Relaxed structures from a DFT study of interstitial Cu at the coherent twin boundary on (111) in C (Fd-3m)

They can include metastable forms and reference structures, such as a clean host or a free molecule. Learned potentials proposed many of the starting structures, and made any amorphous part.

A guest at one site (C432Cu, charge +1), relaxed in r2SCAN:
433
Lattice="7.5515 -4.3599 0 0 8.7197 0 0 0 37.0507" pbc="T T T"
C 3.776 -2.18 1.5
C 6.293 -2.18 1.5
C 0.001 0 1.5
C 2.517 0 1.5
C 5.034 0 1.499
C 1.259 2.18 1.5
C 3.776 2.18 1.5
C 6.293 2.18 1.499
C 0 4.36 1.499
C 2.517 4.36 1.5
C 5.035 4.36 1.5
C 1.259 6.54 1.5
C 5.035 -2.907 2.013
C 1.259 -0.726 2.014
C 3.775 -0.726 2.012
C 6.293 -0.727 2.012
C 0.001 1.453 2.014
C 2.517 1.453 2.014
C 5.035 1.454 2.012
C 1.259 3.632 2.012
C 3.776 3.633 2.013
C 6.294 3.634 2.012
C 0 5.813 2.012
C 2.518 5.813 2.013
C 5.034 -2.907 3.553
C 1.259 -0.726 3.555
C 3.775 -0.725 3.551
C 6.292 -0.726 3.551
C 0 1.453 3.555
C 2.517 1.453 3.555
C 5.035 1.454 3.551
C 1.258 3.632 3.551
C 3.776 3.634 3.553
C 6.294 3.633 3.551
C 0 5.812 3.551
C 2.518 5.813 3.553
C 6.294 -3.634 4.066
C 2.518 -1.452 4.066
C 5.032 -1.452 4.062
C 7.55 -1.453 4.065
C 1.259 0.727 4.071
C 3.777 0.728 4.065
C 6.293 0.727 4.065
C 2.516 2.906 4.066
C 5.037 2.908 4.062
C 1.259 5.083 4.062
C 3.776 5.087 4.065
C 0.001 7.265 4.065
C 2.519 -1.454 5.607
C 5.029 -1.451 5.599
C 7.546 -1.451 5.604
C 1.259 0.727 5.617
C 3.781 0.731 5.605
C 6.293 0.727 5.605
C 2.518 2.908 5.607
C 5.04 2.91 5.599
C 1.259 5.08 5.599
C 3.776 5.087 5.605
C 6.292 5.086 5.607
C 0.001 7.26 5.605
C 6.281 -2.175 6.109
C 2.525 0.006 6.124
C 5.036 0.002 6.119
C 7.55 0 6.119
C 1.25 2.184 6.124
C 3.787 2.188 6.109
C 6.294 2.178 6.119
C 2.519 4.358 6.119
C 5.035 4.362 6.119
C 1.261 6.526 6.109
C 3.774 6.54 6.119
C 0.001 8.71 6.124
C 6.26 -2.17 7.638
C 3.801 2.203 7.638
C 1.266 6.506 7.638
C 2.546 0.003 7.666
C 5.04 0.002 7.662
C 7.547 0.004 7.662
C 1.242 2.203 7.666
C 6.292 2.174 7.662
C 7.54 4.334 7.666
C 2.522 4.358 7.661
C 5.034 4.365 7.661
C 3.772 6.537 7.661
C 7.472 -2.911 8.155
C 3.794 -0.729 8.183
C 6.29 -0.722 8.183
C 7.549 1.449 8.183
C 2.553 1.524 8.155
C 5.04 1.453 8.183
C 1.252 3.65 8.183
C 3.787 3.645 8.18
C 6.282 3.619 8.183
C 2.522 5.798 8.18
C 5.019 5.817 8.18
C 1.302 7.926 8.155
C 7.245 -2.923 9.705
Cu 1.259 0.727 9.749
C 2.656 1.728 9.705
C 1.427 7.736 9.705
C 3.845 -0.756 9.755
C 6.285 -0.705 9.76
C 5.057 1.45 9.76
C 7.537 1.435 9.76
C 6.233 3.588 9.755
C 1.249 3.708 9.755
C 3.793 3.662 9.762
C 2.534 5.784 9.762
C 5.001 5.813 9.762
C 6.216 -2.124 10.298
C 2.628 -0.237 10.346
C 5.052 0.009 10.282
C 7.535 0.011 10.282
C 3.862 2.219 10.298
C 6.292 2.16 10.282
C 1.408 2.394 10.346
C 2.537 4.378 10.284
C 5.009 4.368 10.284
C 7.291 4.382 10.346
C 1.249 6.446 10.298
C 3.782 6.514 10.284
C 6.282 -2.169 11.84
C 2.539 -0.05 11.846
C 5.04 0.001 11.831
C 7.548 0.004 11.831
C 1.291 2.223 11.846
C 3.791 2.184 11.84
C 6.291 2.175 11.831
C 2.524 4.369 11.838
C 5.023 4.361 11.838
C 7.498 4.367 11.846
C 1.255 6.524 11.84
C 3.781 6.53 11.838
C 1.259 0.727 12.316
C 3.784 0.721 12.345
C 6.293 0.727 12.35
C 0.001 2.916 12.345
C 7.543 2.903 12.345
C 5.032 -1.449 12.355
C 2.54 2.922 12.371
C 5.04 2.906 12.355
C 1.256 5.082 12.355
C 3.776 5.087 12.356
C 6.268 5.098 12.371
C 2.52 7.239 12.371
C 6.283 -3.627 13.901
C 5.032 -1.451 13.895
C 1.259 0.727 13.875
C 3.777 0.725 13.889
C 6.293 0.727 13.891
C 0.001 2.908 13.889
C 2.528 2.912 13.901
C 5.038 2.907 13.895
C 7.55 2.906 13.889
C 1.258 5.083 13.895
C 3.776 5.087 13.898
C 2.517 7.255 13.901
C 5.03 -2.903 14.413
C 3.775 -0.728 14.407
C 6.293 -0.725 14.405
C -0.001 1.455 14.398
C 2.519 1.453 14.398
C 5.036 1.453 14.405
C 7.551 1.453 14.405
C 1.26 3.633 14.407
C 3.781 3.635 14.413
C 6.293 3.635 14.407
C 2.516 5.808 14.413
C 1.258 7.992 14.398
C 5.033 -2.905 15.95
C 1.258 -0.725 15.942
C 3.775 -0.726 15.946
C 6.294 -0.726 15.945
C 0.002 1.453 15.942
C 2.517 1.452 15.942
C 5.035 1.453 15.945
C 1.259 3.633 15.946
C 3.778 3.634 15.95
C 6.294 3.634 15.946
C 0 5.813 15.945
C 2.517 5.811 15.95
C 3.775 -2.18 16.461
C 6.294 -2.179 16.457
C 0.001 0.001 16.457
C 2.517 0 16.457
C 5.035 0 16.458
C 1.259 2.179 16.457
C 3.776 2.179 16.457
C 6.293 2.18 16.458
C 0 4.36 16.458
C 2.518 4.359 16.461
C 5.035 4.361 16.461
C 1.258 6.54 16.457
C 3.775 -2.179 18
C 6.294 -2.18 17.998
C 0.001 0 17.997
C 2.517 0 17.997
C 5.035 0 17.998
C 1.259 2.179 17.997
C 3.776 2.179 17.998
C 6.293 2.18 17.998
C 0 4.36 17.998
C 2.517 4.359 18
C 5.035 4.36 18
C 1.258 6.54 17.998
C 6.294 -3.633 18.511
C 2.517 -1.453 18.511
C 5.035 -1.453 18.511
C 1.259 0.727 18.511
C 3.776 0.726 18.511
C 6.293 0.727 18.511
C 0.001 2.907 18.511
C 2.517 2.906 18.511
C 5.035 2.906 18.511
C 1.259 5.087 18.511
C 3.776 5.087 18.512
C 0 7.267 18.511
C 6.293 -3.633 20.051
C 2.517 -1.453 20.051
C 5.035 -1.453 20.051
C 1.259 0.727 20.051
C 3.776 0.727 20.05
C 6.293 0.727 20.051
C 0 2.907 20.05
C 2.517 2.906 20.051
C 5.034 2.906 20.051
C 1.259 5.087 20.051
C 3.776 5.087 20.051
C 0 7.267 20.05
C 5.035 -2.907 20.563
C 1.259 -0.727 20.563
C 3.776 -0.727 20.563
C 6.293 -0.727 20.563
C 0 1.453 20.563
C 2.517 1.453 20.563
C 5.034 1.453 20.563
C 1.259 3.633 20.563
C 3.776 3.633 20.563
C 6.293 3.633 20.563
C 0 5.813 20.563
C 2.517 5.813 20.563
C 5.035 -2.907 22.103
C 1.259 -0.727 22.103
C 3.776 -0.727 22.103
C 6.293 -0.727 22.103
C 0 1.453 22.103
C 2.517 1.453 22.103
C 5.035 1.453 22.103
C 1.259 3.633 22.103
C 3.776 3.633 22.103
C 6.293 3.633 22.103
C 0 5.813 22.103
C 2.517 5.813 22.103
C 3.776 -2.18 22.616
C 6.293 -2.18 22.616
C 0 0 22.616
C 2.517 0 22.616
C 5.035 0 22.616
C 1.259 2.18 22.616
C 3.776 2.18 22.616
C 6.293 2.18 22.616
C 0 4.36 22.616
C 2.517 4.36 22.616
C 5.035 4.36 22.616
C 1.259 6.54 22.616
C 3.776 -2.18 24.155
C 6.293 -2.18 24.155
C 0 0 24.155
C 2.517 0 24.155
C 5.035 0 24.155
C 1.259 2.18 24.155
C 3.776 2.18 24.155
C 6.293 2.18 24.155
C 0 4.36 24.155
C 2.517 4.36 24.155
C 5.035 4.36 24.155
C 1.259 6.54 24.155
C 6.293 -3.633 24.668
C 2.517 -1.453 24.668
C 5.035 -1.453 24.668
C 1.259 0.727 24.668
C 3.776 0.727 24.668
C 6.293 0.727 24.668
C 0 2.907 24.668
C 2.517 2.907 24.668
C 5.035 2.907 24.668
C 1.259 5.087 24.668
C 3.776 5.087 24.668
C 0 7.266 24.668
C 6.293 -3.633 26.206
C 2.517 -1.453 26.206
C 5.035 -1.453 26.206
C 1.259 0.727 26.206
C 3.776 0.727 26.206
C 6.293 0.727 26.206
C 0 2.907 26.206
C 2.517 2.907 26.206
C 5.035 2.907 26.206
C 1.259 5.087 26.206
C 3.776 5.087 26.206
C 0 7.266 26.206
C 5.035 -2.907 26.723
C 1.259 -0.727 26.723
C 3.776 -0.727 26.723
C 6.293 -0.727 26.723
C 0 1.453 26.723
C 2.517 1.453 26.723
C 5.035 1.453 26.723
C 1.259 3.633 26.723
C 3.776 3.633 26.723
C 6.293 3.633 26.723
C 0 5.813 26.723
C 2.517 5.813 26.723
C 5.035 -2.907 28.286
C 1.259 -0.727 28.286
C 3.776 -0.727 28.286
C 6.293 -0.727 28.286
C 0 1.453 28.286
C 2.517 1.453 28.286
C 5.035 1.453 28.286
C 1.259 3.633 28.286
C 3.776 3.633 28.286
C 6.293 3.633 28.286
C 0 5.813 28.286
C 2.517 5.813 28.286
C 6.293 -3.633 28.803
C 2.517 -1.453 28.803
C 5.035 -1.453 28.803
C 1.259 0.727 28.803
C 3.776 0.727 28.803
C 6.293 0.727 28.803
C 0 2.907 28.803
C 2.517 2.907 28.803
C 5.035 2.907 28.803
C 1.259 5.087 28.803
C 3.776 5.087 28.803
C 0 7.266 28.803
C 6.293 -3.633 30.341
C 2.517 -1.453 30.341
C 5.035 -1.453 30.341
C 1.259 0.727 30.341
C 3.776 0.727 30.341
C 6.293 0.727 30.341
C 0 2.907 30.341
C 2.517 2.907 30.341
C 5.035 2.907 30.341
C 1.259 5.087 30.341
C 3.776 5.087 30.341
C 0 7.266 30.341
C 3.776 -2.18 30.854
C 6.293 -2.18 30.854
C 0 0 30.854
C 2.517 0 30.854
C 5.035 0 30.854
C 1.259 2.18 30.854
C 3.776 2.18 30.854
C 6.293 2.18 30.854
C 0 4.36 30.854
C 2.517 4.36 30.854
C 5.035 4.36 30.854
C 1.259 6.54 30.854
C 3.776 -2.18 32.393
C 6.293 -2.18 32.393
C 0 0 32.393
C 2.517 0 32.393
C 5.035 0 32.393
C 1.259 2.18 32.393
C 3.776 2.18 32.393
C 6.293 2.18 32.393
C 0 4.36 32.393
C 2.517 4.36 32.393
C 5.035 4.36 32.393
C 1.259 6.54 32.393
C 5.035 -2.907 32.906
C 1.259 -0.727 32.906
C 3.776 -0.727 32.906
C 6.293 -0.727 32.906
C 0 1.453 32.906
C 2.517 1.453 32.906
C 5.035 1.453 32.906
C 1.259 3.633 32.906
C 3.776 3.633 32.906
C 6.293 3.633 32.906
C 0 5.813 32.906
C 2.517 5.813 32.906
C 5.035 -2.907 34.446
C 1.259 -0.727 34.446
C 3.776 -0.727 34.446
C 6.293 -0.727 34.446
C 0 1.453 34.446
C 2.517 1.453 34.446
C 5.035 1.453 34.446
C 1.259 3.633 34.446
C 3.776 3.633 34.446
C 6.293 3.633 34.446
C 0 5.813 34.446
C 2.517 5.813 34.446
C 6.293 -3.633 34.959
C 2.517 -1.453 34.959
C 5.035 -1.453 34.959
C 1.259 0.727 34.958
C 3.776 0.727 34.958
C 6.293 0.727 34.958
C 0 2.907 34.958
C 2.517 2.907 34.959
C 5.034 2.907 34.959
C 1.259 5.087 34.959
C 3.776 5.087 34.959
C 0 7.267 34.958
C 6.293 -3.633 36.498
C 2.517 -1.453 36.498
C 5.035 -1.453 36.498
C 1.259 0.727 36.498
C 3.776 0.727 36.498
C 6.293 0.727 36.498
C 0 2.906 36.498
C 2.517 2.907 36.498
C 5.034 2.907 36.498
C 1.259 5.087 36.498
C 3.776 5.087 36.498
C 0 7.267 36.498
C 3.776 -2.18 37.011
C 6.293 -2.18 37.011
C 0 0 37.011
C 2.517 0 37.011
C 5.034 0 37.011
C 1.259 2.18 37.011
C 3.776 2.18 37.011
C 6.293 2.18 37.011
C 0 4.36 37.011
C 2.517 4.36 37.011
C 5.035 4.36 37.011
C 1.259 6.54 37.011

A guest at one site (C432Cu, charge +1), relaxed in r2SCAN:
433
Lattice="7.5515 -4.3599 0 0 8.7197 0 0 0 37.0507" pbc="T T T"
C 6.284 -2.181 1.485
C 2.508 -0.001 1.485
C 5.025 -0.001 1.485
C 7.543 -0.002 1.485
C 1.25 2.179 1.486
C 3.767 2.179 1.486
C 6.284 2.178 1.485
C 2.508 4.359 1.486
C 5.025 4.358 1.485
C 7.542 4.358 1.486
C 1.249 6.538 1.485
C 3.766 6.539 1.485
C 7.542 -2.908 1.997
C 3.765 -0.727 1.997
C 6.283 -0.728 1.997
C 2.508 1.452 1.997
C 5.025 1.452 1.997
C 7.542 1.45 1.996
C 1.25 3.632 1.997
C 3.766 3.632 1.997
C 6.283 3.631 1.997
C 2.507 5.812 1.997
C 5.024 5.812 1.996
C 1.249 7.992 1.997
C 7.54 -2.908 3.535
C 3.763 -0.727 3.533
C 6.281 -0.728 3.534
C 7.54 1.449 3.533
C 2.507 1.453 3.535
C 5.023 1.451 3.535
C 1.248 3.632 3.535
C 3.765 3.632 3.535
C 6.281 3.63 3.533
C 2.505 5.812 3.535
C 5.021 5.812 3.533
C 1.248 7.991 3.534
C 5.018 -1.453 4.043
C 7.541 -1.454 4.046
C 1.249 0.726 4.046
C 3.765 0.726 4.048
C 6.281 0.723 4.046
C 2.508 2.906 4.048
C 5.022 2.904 4.047
C 7.54 2.9 4.042
C 1.247 5.083 4.047
C 3.763 5.086 4.047
C 6.278 5.084 4.042
C 2.505 7.266 4.048
C 5.014 -1.451 5.578
C 7.538 -1.452 5.584
C 1.249 0.725 5.582
C 3.764 0.727 5.588
C 6.279 0.722 5.585
C 2.508 2.907 5.587
C 5.02 2.903 5.586
C 7.538 2.896 5.575
C 1.247 5.083 5.586
C 3.76 5.086 5.586
C 6.274 5.084 5.575
C 2.504 7.265 5.587
C 6.267 -2.175 6.078
C 2.508 0.002 6.1
C 5.019 -0.001 6.102
C 7.539 -0.001 6.101
C 1.252 2.184 6.095
C 3.764 2.179 6.104
C 6.278 2.17 6.094
C 7.536 4.346 6.073
C 2.506 4.36 6.103
C 5.015 4.358 6.094
C 1.246 6.532 6.095
C 3.759 6.541 6.1
C 6.259 -2.17 7.597
C 2.511 0.002 7.641
C 5.018 -0.001 7.647
C 7.539 0.003 7.644
C 1.252 2.19 7.633
C 6.273 2.166 7.631
C 7.533 4.341 7.585
C 2.506 4.362 7.647
C 5.01 4.355 7.632
C 1.247 6.532 7.633
C 3.756 6.541 7.643
C 3.764 2.18 7.65
C 7.524 -2.903 8.048
C 6.253 3.607 8.122
C 1.258 7.982 8.12
C 3.762 -0.727 8.17
C 6.278 -0.724 8.154
C 5.022 1.446 8.169
C 2.509 1.459 8.169
C 7.537 1.453 8.163
C 1.249 3.645 8.161
C 3.762 3.633 8.169
C 2.504 5.815 8.167
C 5.006 5.811 8.15
C 7.304 -3.01 9.465
C 6.275 -0.732 9.728
C 7.539 1.446 9.743
C 6.224 3.564 9.703
C 1.275 3.688 9.733
C 2.507 5.831 9.748
C 4.97 5.816 9.73
C 1.234 7.97 9.677
C 3.755 -0.72 9.751
C 5.039 1.437 9.75
C 2.564 1.488 9.751
C 3.775 3.641 9.751
C 7.457 4.249 9.982
C 6.205 -2.189 10.192
C 2.491 0.015 10.275
C 5.022 -0.005 10.27
C 7.545 -0.003 10.268
C 6.279 2.149 10.267
C 3.814 2.183 10.276
C 1.477 2.361 10.301
C 2.534 4.399 10.273
C 5.021 4.357 10.267
C 1.243 6.537 10.261
C 3.745 6.55 10.27
Cu 0.39 1.192 11.028
C 3.787 -2.18 11.827
C 6.291 -2.18 11.835
C 5.044 -0.003 11.826
C 3.808 2.182 11.838
C 6.294 2.165 11.83
C 0.003 4.387 11.827
C 2.55 4.393 11.837
C 5.041 4.352 11.837
C 1.27 6.539 11.826
C 2.537 -0.023 11.858
C 1.382 2.369 11.902
C 7.531 4.261 12.104
C 5.041 -1.45 12.347
C 6.295 0.728 12.347
C 1.276 5.098 12.347
C 3.794 0.725 12.355
C 5.054 2.901 12.355
C 0.028 2.973 12.374
C 2.603 2.955 12.405
C 3.797 5.101 12.353
C 6.271 5.061 12.433
C 0.004 7.204 12.385
C 2.536 7.252 12.353
C 1.33 0.635 12.511
C 6.285 -3.627 13.949
C 2.535 -1.458 13.907
C 5.049 -1.452 13.903
C 3.795 0.727 13.907
C 6.305 0.726 13.902
C 0.018 2.92 13.914
C 2.559 2.924 13.934
C 5.052 2.906 13.909
C 1.275 5.091 13.903
C 3.793 5.093 13.909
C 0.013 7.239 13.938
C 1.296 0.732 13.979
C 5.04 -2.898 14.44
C 3.792 -0.726 14.419
C 6.306 -0.723 14.421
C 0.014 1.462 14.436
C 2.551 1.463 14.449
C 5.051 1.453 14.42
C 1.282 3.642 14.426
C 3.804 3.643 14.437
C 6.305 3.626 14.438
C 0.014 5.801 14.435
C 2.533 5.814 14.421
C 1.279 7.978 14.45
C 5.044 -2.901 15.974
C 1.276 -0.734 15.978
C 3.791 -0.726 15.964
C 6.307 -0.725 15.965
C 0.014 1.459 15.972
C 2.543 1.459 15.978
C 5.051 1.454 15.965
C 1.276 3.637 15.967
C 3.798 3.639 15.973
C 6.307 3.631 15.973
C 0.015 5.806 15.972
C 2.532 5.813 15.966
C 3.788 -2.177 16.482
C 6.305 -2.176 16.482
C 0.015 0 16.481
C 2.535 0 16.483
C 5.049 0.001 16.477
C 1.276 2.184 16.481
C 3.797 2.184 16.485
C 6.308 2.177 16.482
C 0.015 4.358 16.481
C 2.534 4.362 16.48
C 5.05 4.363 16.486
C 1.274 6.535 16.485
C 3.788 -2.178 18.019
C 6.306 -2.178 18.019
C 0.014 0.001 18.019
C 2.532 0 18.019
C 5.048 0.001 18.017
C 1.273 2.182 18.019
C 3.793 2.182 18.021
C 6.306 2.179 18.019
C 0.013 4.359 18.019
C 2.531 4.361 18.019
C 5.049 4.362 18.021
C 1.272 6.538 18.021
C 6.306 -3.632 18.531
C 2.53 -1.453 18.532
C 5.047 -1.452 18.53
C 1.272 0.728 18.53
C 3.79 0.728 18.531
C 6.306 0.726 18.53
C 0.013 2.907 18.531
C 2.532 2.908 18.531
C 5.049 2.908 18.533
C 1.272 5.086 18.532
C 3.789 5.088 18.531
C 0.013 7.266 18.53
C 6.305 -3.632 20.068
C 2.528 -1.453 20.069
C 5.046 -1.452 20.068
C 1.27 0.727 20.068
C 3.788 0.727 20.068
C 6.304 0.727 20.068
C 0.012 2.907 20.068
C 2.529 2.907 20.068
C 5.047 2.907 20.069
C 1.27 5.086 20.069
C 3.787 5.087 20.068
C 0.012 7.267 20.068
C 5.045 -2.906 20.58
C 1.27 -0.726 20.58
C 3.787 -0.726 20.58
C 6.304 -0.726 20.58
C 0.011 1.454 20.58
C 2.529 1.454 20.579
C 5.046 1.454 20.58
C 1.27 3.633 20.58
C 3.787 3.634 20.58
C 6.304 3.634 20.58
C 0.011 5.813 20.58
C 2.528 5.814 20.58
C 5.044 -2.906 22.117
C 1.268 -0.726 22.117
C 3.785 -0.726 22.117
C 6.302 -0.726 22.117
C 0.01 1.454 22.117
C 2.527 1.454 22.117
C 5.044 1.454 22.117
C 1.268 3.633 22.117
C 3.785 3.634 22.117
C 6.303 3.634 22.117
C 0.009 5.813 22.117
C 2.526 5.813 22.117
C 3.785 -2.18 22.629
C 6.302 -2.18 22.629
C 0.009 0 22.629
C 2.526 0 22.629
C 5.043 0 22.629
C 1.268 2.18 22.629
C 3.785 2.18 22.629
C 6.302 2.18 22.629
C 0.009 4.36 22.629
C 2.526 4.36 22.629
C 5.043 4.36 22.629
C 1.267 6.54 22.629
C 3.783 -2.18 24.166
C 6.3 -2.18 24.166
C 0.007 0 24.166
C 2.524 0 24.166
C 5.041 0 24.166
C 1.266 2.18 24.166
C 3.783 2.18 24.166
C 6.3 2.18 24.166
C 0.007 4.36 24.166
C 2.524 4.36 24.166
C 5.041 4.36 24.166
C 1.266 6.54 24.166
C 6.3 -3.633 24.678
C 2.524 -1.453 24.678
C 5.041 -1.453 24.678
C 1.265 0.727 24.678
C 3.782 0.727 24.678
C 6.299 0.727 24.678
C 0.007 2.907 24.678
C 2.524 2.907 24.678
C 5.041 2.907 24.678
C 1.265 5.087 24.678
C 3.782 5.087 24.678
C 0.007 7.267 24.678
C 6.298 -3.633 26.213
C 2.522 -1.453 26.213
C 5.039 -1.453 26.213
C 1.263 0.727 26.213
C 3.781 0.727 26.213
C 6.298 0.727 26.213
C 0.005 2.906 26.213
C 2.522 2.906 26.213
C 5.039 2.906 26.213
C 1.263 5.086 26.213
C 3.781 5.086 26.213
C 0.005 7.266 26.213
C 5.039 -2.907 26.729
C 1.263 -0.727 26.729
C 3.78 -0.727 26.729
C 6.297 -0.727 26.729
C 0.004 1.453 26.729
C 2.521 1.453 26.729
C 5.039 1.453 26.729
C 1.263 3.633 26.729
C 3.78 3.633 26.729
C 6.297 3.633 26.729
C 0.004 5.813 26.729
C 2.521 5.813 26.729
C 5.037 -2.907 28.29
C 1.261 -0.727 28.29
C 3.778 -0.727 28.29
C 6.295 -0.727 28.29
C 0.002 1.453 28.29
C 2.519 1.453 28.29
C 5.037 1.453 28.29
C 1.261 3.633 28.29
C 3.778 3.633 28.29
C 6.295 3.633 28.29
C 0.002 5.813 28.29
C 2.519 5.813 28.29
C 6.295 -3.634 28.805
C 2.519 -1.454 28.805
C 5.036 -1.454 28.805
C 1.26 0.726 28.805
C 3.777 0.726 28.805
C 6.295 0.726 28.805
C 0.002 2.906 28.805
C 2.519 2.906 28.805
C 5.036 2.906 28.805
C 1.26 5.086 28.805
C 3.777 5.086 28.805
C 0.002 7.266 28.805
C 6.293 -3.634 30.341
C 2.517 -1.454 30.341
C 5.034 -1.454 30.341
C 1.259 0.726 30.341
C 3.776 0.726 30.341
C 6.293 0.726 30.341
C 0 2.906 30.341
C 2.517 2.906 30.341
C 5.034 2.906 30.341
C 1.259 5.086 30.341
C 3.776 5.086 30.341
C 0 7.266 30.341
C 6.292 -2.181 30.853
C 2.517 -0.001 30.853
C 5.034 -0.001 30.853
C 1.258 2.179 30.853
C 3.775 2.179 30.853
C 6.292 2.179 30.853
C -0.001 4.359 30.853
C 2.517 4.359 30.853
C 5.034 4.359 30.853
C 1.258 6.539 30.853
C 3.775 6.539 30.853
C -0.001 8.719 30.853
C 6.291 -2.181 32.39
C 2.515 -0.001 32.39
C 5.032 -0.001 32.39
C 7.549 -0.001 32.39
C 1.256 2.179 32.39
C 3.773 2.179 32.39
C 6.291 2.179 32.39
C 2.515 4.359 32.39
C 5.032 4.359 32.39
C 7.549 4.359 32.39
C 1.256 6.539 32.39
C 3.773 6.539 32.39
C 7.549 -2.907 32.901
C 3.773 -0.727 32.901
C 6.29 -0.728 32.901
C 2.514 1.452 32.901
C 5.031 1.452 32.901
C 7.549 1.452 32.901
C 1.256 3.632 32.901
C 3.773 3.632 32.901
C 6.29 3.632 32.901
C 2.514 5.812 32.901
C 5.031 5.812 32.901
C 1.256 7.992 32.901
C 7.547 -2.908 34.438
C 3.771 -0.728 34.438
C 6.288 -0.728 34.438
C 2.513 1.452 34.438
C 5.03 1.452 34.438
C 7.547 1.452 34.438
C 1.254 3.632 34.438
C 3.771 3.632 34.438
C 6.288 3.632 34.438
C 2.513 5.812 34.438
C 5.03 5.812 34.438
C 1.254 7.992 34.438
C 5.029 -1.454 34.95
C 7.546 -1.454 34.95
C 1.253 0.726 34.95
C 3.771 0.726 34.95
C 6.288 0.725 34.95
C 2.512 2.906 34.95
C 5.029 2.905 34.95
C 7.546 2.905 34.95
C 1.253 5.085 34.95
C 3.771 5.085 34.95
C 6.288 5.085 34.95
C 2.512 7.265 34.95
C 5.027 -1.455 36.487
C 7.545 -1.455 36.487
C 1.252 0.725 36.487
C 3.769 0.725 36.487
C 6.286 0.725 36.487
C 2.51 2.905 36.487
C 5.027 2.905 36.487
C 7.545 2.905 36.487
C 1.252 5.085 36.487
C 3.769 5.085 36.487
C 6.286 5.085 36.487
C 2.51 7.265 36.487
C 6.285 -2.181 36.999
C 2.51 -0.001 36.999
C 5.027 -0.001 36.999
C 7.544 -0.002 36.999
C 1.251 2.179 36.999
C 3.768 2.179 36.999
C 6.285 2.178 36.999
C 2.51 4.359 36.999
C 5.027 4.359 36.999
C 7.544 4.359 36.999
C 1.251 6.538 36.999
C 3.768 6.539 36.999
